Relaxed structures: Fe3Ru on amorphous Al2O3

The learned potential PET-MAD made the oxide and the electrode by melting and quenching. DFT then relaxed the atoms toward forces of 0.1 eV/Å.

A periodic stack of oxide and electrode (Al58Fe74O87Ru25), relaxed in r2SCAN:
244
Lattice="10.5 0 0 0 10.5 0 0 0 26.6581" pbc="T T T"
O 10.144 7.078 0.135
Al 5.05 3.662 0.219
Al 5.734 8.131 0.447
O 5.746 9.875 0.45
O 0.22 1.346 0.631
Al 0.444 3.119 0.742
Al 2.278 5.072 0.673
O 7.524 7.844 0.698
O 3.862 8.07 0.874
Al 5.578 0.916 1.121
Al 7.724 3.344 1.274
O 0.472 9.259 1.261
O 2.1 3.404 1.413
O 9.46 3.623 1.603
O 7.176 1.623 1.741
O 1.5 6.21 1.821
Al 0.209 7.508 1.872
O 4.708 3.834 1.978
Al 0.562 0.345 2.074
O 5.754 6.931 2.158
O 7.384 4.656 2.425
O 4.52 1.225 2.525
Al 3.29 2.648 2.479
O 9.177 6.703 2.535
Al 7.572 7.565 2.499
Al 4.088 7.612 2.552
O 2.057 0.906 2.719
Al 5.698 5.119 2.679
Al 7.895 0.522 2.928
Al 9.224 4.929 3.037
O 7.373 9.343 2.97
O 9.643 0.475 3.075
Al 3.458 0.153 3.44
O 3.506 6.192 3.37
O 0.457 4.629 3.649
Al 1.641 6.045 3.631
O 0.828 7.722 3.677
O 3.977 8.976 3.676
O 2.831 3.228 4.085
O 5.618 5.099 4.398
O 7.278 7.322 4.351
O 7.741 0.807 4.715
O 8.536 4.812 4.748
Al 7.365 9.051 4.78
Al 9.64 0.557 4.905
Al 1.058 3.371 4.864
O 10.02 2.311 5.008
O 3.468 0.738 5.064
Al 4.007 5.71 5.126
Al 7.096 5.774 5.116
Al 0.201 8.485 5.163
O 0.743 10.239 5.229
O 2.191 5.74 5.323
O 9.06 9.238 5.266
Al 4.393 8.864 5.515
Al 3.646 2.514 5.554
O 5.949 9.753 5.603
Al 9.083 3.564 5.924
O 4.677 7.177 5.885
Al 2.074 0.365 6.231
Al 6.691 1.003 6.249
O 1.954 2.276 6.178
O 4.14 4.235 6.232
O 5.206 2.065 6.336
O 7.463 2.904 6.335
O 0.232 4.277 6.3
O 0.1 7.206 6.339
O 2.89 9.192 6.375
Al 1.109 5.799 6.729
O 6.634 5.44 6.76
Al 5.835 3.768 6.864
Ru 8.506 8.654 7.598
Fe 5.178 6.848 7.909
Ru 1.341 3.205 7.967
Ru 3.449 4.916 8.182
Fe 3.318 9.64 8.168
Ru 0.162 9.982 8.292
Ru 7.645 2.891 8.49
Fe 7.416 5.655 8.522
Ru 2.435 7.228 8.543
Ru 10.288 7.17 8.53
Ru 8.159 0.322 8.615
Fe 4.485 1.863 8.582
Fe 10 1.862 8.649
Ru 5.709 10.006 8.64
Fe 1.955 1.137 9.082
Fe 9.498 4.285 9.288
Fe 1.302 5.134 9.368
Fe 5.313 4.131 9.452
Ru 7.127 8.15 9.528
Fe 4.348 8.082 9.864
Fe 1.77 9.356 9.962
Fe 6.402 1.491 10.081
Fe 3.022 3.316 10.114
Fe 3.912 0.293 10.322
Fe 9.509 8.623 10.365
Fe 0.704 2.892 10.52
Fe 8.68 6.285 10.484
Fe 6.049 6.303 10.603
Fe 1.058 7.119 10.649
Fe 7.283 4.145 10.726
Fe 10.3 0.435 10.819
Ru 3.404 5.962 10.774
Fe 8.7 2.212 10.859
Fe 7.839 10.305 11.056
Fe 5.587 9.492 11.387
Fe 4.812 2.312 11.476
Fe 1.998 0.736 11.772
Fe 1.168 4.942 11.864
Fe 3.311 8.88 11.907
Fe 9.359 4.367 12.02
Fe 5.108 4.557 12.106
Fe 0.857 9.028 12.129
Fe 7.299 8.001 12.212
Fe 9.83 7.07 12.356
Fe 2.68 2.928 12.512
Fe 4.848 6.986 12.713
Ru 0.235 2.369 12.823
Fe 6.963 3.119 12.933
Fe 1.971 7.079 12.932
Fe 9.126 9.41 12.887
Ru 6.374 0.743 12.971
Ru 7.352 5.622 13.025
Fe 3.89 0.629 13.099
Fe 8.694 1.239 13.184
Ru 3.186 5.144 13.501
Fe 0.483 0.187 13.775
Fe 4.98 9.19 13.915
Ru 4.644 2.847 14.129
Fe 10.098 5.776 14.224
Fe 2.473 9.467 14.178
Ru 8.851 3.703 14.439
Fe 1.138 3.88 14.396
Fe 8.618 7.607 14.434
Fe 0.466 8.234 14.454
Fe 6.32 7.304 14.677
Fe 7.226 9.624 14.668
Fe 2.305 1.615 14.807
Fe 5.026 5.352 15.062
Fe 3.744 7.504 15.185
Fe 7.759 1.474 15.417
Fe 10.175 1.91 15.36
Fe 1.679 6.198 15.374
Fe 5.422 0.814 15.516
Fe 6.488 3.538 15.522
Ru 9.399 9.856 15.609
Fe 3 3.973 15.838
Fe 7.943 5.662 15.845
Fe 3.449 10.062 16.26
Fe 5.585 8.944 16.366
Fe 1.117 0.034 16.481
Ru 10.497 4.656 16.508
Fe 9.991 7.192 16.497
Fe 7.753 8.008 16.766
Fe 1.749 8.241 16.761
Fe 3.784 1.958 17.035
Fe 1.297 2.425 17.014
Fe 8.437 3.476 17.049
Ru 5.709 6.5 17.097
Fe 3.185 5.978 17.15
Fe 7.377 10.366 17.247
Fe 4.937 4.119 17.415
Ru 9.464 1.257 17.628
Ru 6.377 2.098 17.69
Ru 3.958 8.078 17.944
Ru 9.776 9.177 18.022
Fe 5.034 10.494 18.139
Ru 2.493 4.021 18.308
Fe 0.573 6.314 18.348
Fe 10.274 3.702 18.753
Al 7.68 3.584 19.478
O 1.2 7.428 19.942
O 4.079 7.435 19.934
Al 2.668 6.332 19.988
O 5.537 10.018 20.012
O 6.255 2.595 20.079
O 1.74 4.751 20.128
O 9.182 2.937 20.166
Al 9.045 6.417 20.25
O 7.649 5.237 20.351
O 8.534 8.056 20.503
Al 6.516 0.868 20.565
O 2.814 9.874 20.608
O 10.441 10.177 20.595
O 1.109 1.969 20.658
Al 1.25 9.009 20.672
Al 4.373 8.951 20.741
O 8.171 0.55 21.006
Al 9.863 1.509 20.953
O 3.488 2.429 21.134
Al 1.981 3.421 21.17
Al 2.468 0.968 21.258
Al 8.937 9.487 21.322
O 4.931 4.813 21.448
Al 5.149 2.951 21.646
Al 6.66 5.057 21.796
O 2.65 6.347 21.824
O 9.855 6.113 21.882
O 5.609 1.148 22.063
O 6.998 3.44 22.388
Al 4.34 6.3 22.424
Al 1.019 6.743 22.379
O 4.579 8.323 22.384
O 1.039 8.5 22.368
O 9.863 2.095 22.679
O 1.778 0.568 22.838
O 1.763 3.564 22.907
O 6.272 6.367 22.902
O 9.262 9.625 23.084
Al 8.364 2.799 23.343
O 4.717 2.992 23.582
Al 9.37 5.774 23.599
Al 0.601 9.768 23.596
Al 0.981 1.998 23.682
Al 5.701 1.544 23.752
O 3.764 5.497 23.948
Al 4.821 9.22 23.905
Al 3.193 3.764 23.995
O 0.536 6.201 24.012
O 8.893 4.241 24.112
O 7.452 1.356 24.164
O 6.634 9.043 24.161
Al 6.765 7.235 24.322
Al 8.135 10.178 24.349
O 4.539 0.378 24.427
O 8.463 7.005 24.639
O 0.186 0.765 24.694
O 3.765 8.241 24.874
O 2.408 2.428 24.953
O 0.996 8.894 25.142
Al 3.957 6.442 25.431
Al 3.385 1.113 25.623
Al 0.674 6.204 25.718
O 5.697 6.918 25.703
O 8.981 9.673 25.83
O 2.289 6.714 26.13
Al 2.567 8.632 26.137
Al 8.799 7.957 26.185
Al 0.34 10.309 26.186
O 0.826 4.54 26.321
O 3.854 4.864 26.418
O 2.459 10.401 26.427
O 4.62 1.951 26.625
O 6.725 3.697 26.584

A periodic stack of oxide and electrode (Al58Fe74O87Ru25), relaxed in r2SCAN:
244
Lattice="10.5 0 0 0 10.5 0 0 0 26.7133" pbc="T T T"
Al 3.602 1.798 0.242
O 5.496 8.127 0.375
O 4.949 0.562 0.547
O 4.482 3.307 0.45
Al 9.624 10.281 0.481
O 7.219 2.183 0.552
Al 9.004 5.991 0.573
Al 1.917 6.112 0.631
Al 6.706 0.514 0.703
O 8.657 4.246 0.737
Al 4.309 9.431 0.735
O 9.746 1.411 1.047
Al 6.13 3.631 1.113
O 0.181 5.908 1.068
O 2.354 7.735 1.181
O 1.051 9.982 1.249
O 7.867 7.052 1.323
Al 1.087 1.282 1.529
Al 8.684 2.738 1.645
Al 6.129 6.922 1.599
O 9.365 9.09 1.689
O 5.382 5.336 1.815
O 2.709 1.875 2.064
O 2.224 5.145 2.201
O 6.748 10.101 2.266
Al 7.898 8.633 2.547
O 3.989 9.496 2.474
O 10.379 3.211 2.565
Al 0.438 4.93 2.599
O 7.087 3.135 2.736
Al 2.859 8.189 2.826
Al 3.885 5.347 2.858
Al 0.075 9.463 2.942
O 6.446 7.724 3.158
O 0.497 0.659 3.31
O 3.969 6.991 3.465
Al 3.306 2.467 3.57
O 1.28 8.321 3.615
Al 5.366 10.246 3.595
O 4.755 1.461 3.711
O 9.89 5.481 3.846
Al 0.291 2.22 3.997
O 4.112 4.031 4
O 9.043 8.85 3.964
Al 6.284 2.318 4.092
O 1.829 2.921 4.537
O 6.98 0.757 4.577
Al 5.465 7.561 4.628
O 4.925 9.207 4.993
O 9.455 2.176 5.076
O 1.829 6.008 5.127
Al 0.996 7.493 5.186
Al 9.512 5.351 5.525
O 5.337 6.047 5.526
Al 8.314 0.946 5.611
O 6.06 3.188 5.581
Al 8.632 8.365 5.574
Al 1.846 4.382 5.676
Al 4.747 4.409 5.788
O 7.083 7.684 5.788
O 9.847 7.087 5.958
O 1.204 8.929 6.188
O 0.171 4.179 6.29
O 7.979 4.972 6.333
O 8.935 9.952 6.339
O 3.241 4.162 6.67
Al 6.686 6.245 6.775
O 0.495 1.187 6.923
Al 9.944 2.622 6.873
O 8.105 2.027 7.053
Al 7.073 3.508 7.068
Al 0.094 9.976 7.129
Ru 4.428 9.305 7.327
O 5.704 4.637 7.479
Fe 1.954 8.357 7.905
Fe 6.639 10.23 7.855
Ru 9.962 7.324 8.289
Ru 3.123 4.933 8.772
Fe 0.825 1.294 8.855
Fe 0.944 3.978 8.867
Ru 5.032 3.161 8.998
Fe 5.475 5.81 9.082
Fe 6.047 8.259 9.109
Ru 4.829 0.713 9.243
Fe 3.744 7.559 9.196
Fe 7.071 1.784 9.343
Ru 9.209 2.855 9.307
Fe 8.371 9.086 9.317
Fe 2.733 10.152 9.289
Fe 7.813 6.608 9.445
Fe 0.333 9.404 9.524
Fe 1.397 6.573 9.672
Fe 2.842 2.284 10.031
Fe 9.726 5.159 10.004
Ru 7.096 4.168 10.268
Fe 9.219 0.586 10.623
Fe 6.655 10.342 10.673
Ru 9.866 7.572 10.926
Fe 0.407 2.708 10.975
Fe 1.24 0.484 11.146
Fe 4.456 4.498 11.139
Fe 2.071 8.649 11.134
Fe 4.772 8.758 11.143
Ru 1.932 4.527 11.209
Fe 5.865 6.522 11.364
Fe 3.315 6.614 11.388
Fe 3.533 0.246 11.692
Ru 5.093 2.178 11.652
Ru 7.495 8.366 11.7
Fe 8.168 5.918 11.808
Fe 7.485 1.781 12.002
Fe 8.976 3.595 11.971
Fe 0.035 5.616 12.334
Fe 10.204 9.444 12.344
Fe 2.17 2.313 12.635
Fe 6.561 4.16 12.681
Fe 10.139 1.314 12.847
Fe 5.571 0.007 12.917
Fe 1.261 7.615 13.15
Fe 3.682 8.371 13.223
Fe 7.938 10.267 13.316
Fe 2.402 5.432 13.5
Fe 4.716 6.129 13.49
Fe 0.365 3.62 13.596
Fe 4.14 3.708 13.602
Ru 1.82 10.212 13.599
Ru 9.185 7.526 13.656
Fe 7.024 6.46 13.827
Fe 8.685 4.765 14.105
Fe 6.076 8.58 14.117
Fe 3.766 1.438 14.161
Fe 6.128 1.98 14.326
Ru 8.609 2.26 14.472
Fe 0.349 5.73 14.834
Fe 9.787 10.205 14.837
Fe 6.045 4.476 14.968
Fe 0.749 1.715 15.058
Fe 4.168 9.861 15.159
Fe 2.032 3.675 15.461
Ru 2.745 7.741 15.477
Fe 0.267 7.959 15.518
Fe 3.688 5.324 15.646
Fe 7.438 0.154 15.824
Fe 5.615 6.824 15.795
Fe 7.962 8.192 15.823
Fe 4.463 3.047 16.122
Fe 1.442 9.982 16.143
Fe 7.761 5.542 16.206
Fe 9.829 3.994 16.269
Fe 2.794 1.357 16.37
Fe 7.179 2.887 16.498
Fe 5.292 0.933 16.67
Fe 5.678 8.959 16.791
Ru 9.484 1.505 16.888
Fe 1.529 5.762 16.929
Ru 9.551 6.83 17.231
Fe 9.7 9.518 17.24
Ru 5.525 4.848 17.522
Ru 1.059 2.83 17.616
Fe 3.436 9.661 17.648
Ru 3.86 6.91 17.674
Fe 1.432 8.101 17.892
Fe 3.188 4.173 18.133
Fe 6.858 6.802 18.199
Ru 7.579 9.12 18.243
Ru 1.141 0.351 18.395
Ru 7.708 1.198 18.444
Fe 7.903 4.064 18.5
Fe 3.439 1.606 18.622
Fe 5.654 2.687 18.58
Ru 5.481 0.182 19.01
Al 0.114 4.833 18.953
O 8.994 5.762 19.138
Ru 4.975 8.337 19.188
Al 9.806 7.365 19.646
O 0.52 8.741 19.637
O 0.405 3.256 19.917
O 0.731 6.143 20.002
O 9.006 0.921 20.108
O 2.964 4.481 20.168
O 2.355 1.373 20.381
Al 4.659 5.249 20.383
O 6.357 6.212 20.423
Al 9.411 2.55 20.622
O 8.173 3.792 20.601
O 8.57 8.254 20.787
Al 3.718 0.327 20.936
Al 2.095 3.07 20.925
Al 1.232 8.884 21.218
O 2.944 9.209 21.151
Al 8.902 10.02 21.175
Al 1.941 5.867 21.269
O 3.701 6.507 21.343
Al 7.139 4.897 21.42
Al 7.04 7.535 21.431
O 5.557 4.168 21.702
O 0.024 9.928 21.98
O 1.294 4.287 22.085
O 1.248 7.379 22.13
Al 3.971 8.086 22.127
O 5.725 8.53 22.051
O 3.307 2.849 22.315
O 7.653 10.488 22.315
O 9.607 2.412 22.372
O 4.306 0.293 22.63
O 7.663 6.219 22.555
Al 4.993 2.945 22.95
Al 6.005 10.395 22.961
O 6.405 1.864 23.335
Al 8.246 1.685 23.418
Al 10.295 3.767 23.404
Al 2.602 4.048 23.491
O 10.088 5.547 23.585
O 2.365 5.792 23.733
Al 0.82 6.83 23.794
O 3.401 8.334 23.774
Al 0.115 9.894 23.765
O 9.87 8.115 23.869
Al 8.664 6.668 23.994
O 1.686 0.078 24.084
O 9.155 0.329 24.231
O 1.247 3.128 24.298
O 4.271 3.938 24.276
O 8.716 3.213 24.449
Al 3.636 10.135 24.404
O 5.505 9.689 24.595
O 7.532 7.991 24.693
Al 1.89 1.624 24.924
Al 3.229 6.846 24.877
O 4.997 6.559 24.973
O 3.63 1.375 25.096
Al 8.627 9.306 25.068
Al 5.864 8.054 25.257
O 1.493 7.339 25.502
O 8.634 5.84 25.577
Al 8.039 4.145 25.748
Al 4.676 4.71 25.809
O 10.38 9.433 25.833
O 3.142 9.445 26.122
O 6.397 4.487 26.197
O 3.166 5.563 26.279
O 7.926 10.121 26.484
O 1.732 1.751 26.639
Al 1.519 8.848 26.6
